Relaxed point defects in Th2Ni3 (Cmcm)

Each is one defect in a periodic cell, named by the atoms that it adds and removes. Nearby atoms may have rearranged, and its site needn't be the most stable one. Unless it was free, the lattice is the bulk crystal's, which may come from another functional.

One interstitial N atom (NNi12Th8), relaxed in r2SCAN with the lattice free:
21
Lattice="0 -0.0003 -7.7339 -3.7739 -0.026 -11.6008 5.7503 13.523 23.2011" pbc="T T T"
Th -1.936 1.763 -12.568
Th -1.811 1.779 -8.701
Ni 0.005 0.76 -6.743
Ni 0.033 3.192 -6.263
Ni 0.157 5.178 -4.834
Ni 0.033 3.192 -3.404
Ni 0.005 0.76 -2.924
Ni 0.087 3.909 -0.967
N 0.372 5.839 -0.967
Th 0.129 8.188 -0.967
Th 1.968 5.416 0.914
Th 0.123 8.293 2.9
Ni 2.001 10.449 2.9
Ni 2.006 8.712 4.83
Th 1.968 5.416 4.886
Ni 2 10.434 6.767
Ni 1.988 12.842 6.767
Ni 2.006 8.713 8.703
Ni 1.996 12.864 10.634
Th 3.893 11.689 12.562
Th 3.893 11.689 16.439
